Relaxed structures: R-3m Y2C(0001) on C2/m TaTe2(20-1)

6 cells of Y2C(0001) on 2 of TaTe2(20-1), with [2-1-10] along [010]; the film is strained by +3.2% and +1.7% in the plane and −1.5% along its normal. The learned potential PET-MAD placed the film on the substrate, for up to three pairs of terminations. DFT then relaxed up to 6 Å on each side of the interface, with the rest of the substrate held and the rest of the film rigid, and the same atoms of each slab alone.

The interface (12 C, 12 Ta, 24 Te and 24 Y atoms), relaxed in r2SCAN+rVV10:
72
Lattice="-7.3418 0 0 1.8355 -9.6761 0 0 0 35.84" pbc="T T F"
Te -3.679 -4.197 7.119
Te -0.008 -4.197 7.119
Te -5.514 -1.117 7.078
Te -1.843 -1.117 7.078
Te -5.516 -7.528 7.578
Te -1.846 -7.528 7.578
Ta -5.516 -3.215 9.045
Ta -1.845 -3.215 9.045
Ta -3.675 -0.436 8.991
Ta -0.004 -0.436 8.991
Ta -3.679 -5.979 9.107
Ta -0.008 -5.979 9.107
Te -3.682 -8.559 10.486
Te -0.011 -8.559 10.486
Te -5.513 -5.295 11.019
Te -1.842 -5.295 11.019
Te -3.677 -2.242 10.962
Te -0.006 -2.242 10.962
Te -5.557 -7.537 13.857
Te -3.713 -4.288 13.931
Te -1.887 -1.048 13.87
Te -1.952 -7.476 14.428
Te -5.617 -1.026 14.44
Te -0.109 -4.243 14.459
Ta 1.401 -9.439 15.843
Ta -4.125 -6.24 15.843
Ta -2.256 -2.958 15.848
Ta 0.271 -6.63 15.959
Ta -5.246 -3.388 15.981
Ta -3.404 -0.157 15.961
Te -1.917 -5.332 17.541
Te -3.748 -8.562 17.551
Te -0.075 -2.098 17.56
Te -0.114 -8.532 17.937
Te -5.625 -5.314 17.937
Te -3.78 -2.074 17.939
Y 1.772 -9.655 20.074
Y -1.952 -9.619 20.134
Y -3.734 -6.43 20.07
Y -0.12 -6.393 20.129
Y -5.622 -3.169 20.128
Y -1.898 -3.208 20.07
C -5.596 -7.484 21.392
C -1.938 -7.478 21.419
C -3.76 -4.258 21.391
C -0.101 -4.253 21.418
C -5.607 -1.028 21.419
C -1.924 -1.033 21.394
Y -0.08 -8.562 22.743
Y -5.587 -5.337 22.741
Y -3.752 -2.113 22.742
Y -3.777 -8.546 22.758
Y -1.942 -5.322 22.756
Y -0.106 -2.098 22.756
Y -5.605 -7.441 26.086
Y -1.934 -7.441 26.086
Y -3.769 -4.216 26.086
Y -0.099 -4.216 26.086
Y -5.605 -0.991 26.086
Y -1.934 -0.991 26.086
C -3.764 -8.514 27.462
C -0.093 -8.514 27.462
C -5.599 -5.289 27.462
C -1.928 -5.289 27.462
C -3.764 -2.063 27.462
C -0.093 -2.063 27.462
Y -1.93 -9.588 28.713
Y 1.741 -9.588 28.713
Y -3.766 -6.363 28.713
Y -0.095 -6.363 28.713
Y -5.601 -3.138 28.713
Y -1.93 -3.138 28.713

The strained slab of R-3m Y2C(0001) alone (12 C and 24 Y atoms), relaxed in r2SCAN+rVV10:
36
Lattice="-7.3418 0 0 1.8355 -9.6761 0 0 0 22.4" pbc="T T F"
Y -1.949 -9.654 6.977
Y 1.722 -9.654 6.976
Y -3.784 -6.429 6.976
Y -0.113 -6.429 6.977
Y -5.619 -3.204 6.977
Y -1.948 -3.204 6.976
C -5.614 -7.508 8.127
C -1.944 -7.508 8.127
C -3.779 -4.283 8.127
C -0.108 -4.283 8.127
C -5.614 -1.058 8.127
C -1.943 -1.058 8.127
Y -3.782 -8.572 9.592
Y -0.112 -8.572 9.592
Y -5.618 -5.347 9.592
Y -1.947 -5.347 9.592
Y -3.782 -2.121 9.592
Y -0.112 -2.121 9.592
Y -5.622 -7.46 12.877
Y -1.951 -7.46 12.877
Y -3.787 -4.234 12.877
Y -0.116 -4.234 12.877
Y -5.622 -1.009 12.877
Y -1.951 -1.009 12.877
C -3.781 -8.532 14.252
C -0.11 -8.532 14.252
C -5.616 -5.307 14.252
C -1.945 -5.307 14.252
C -3.781 -2.082 14.252
C -0.11 -2.082 14.252
Y -1.947 -9.607 15.504
Y 1.724 -9.607 15.504
Y -3.783 -6.381 15.504
Y -0.112 -6.381 15.504
Y -5.618 -3.156 15.504
Y -1.947 -3.156 15.504
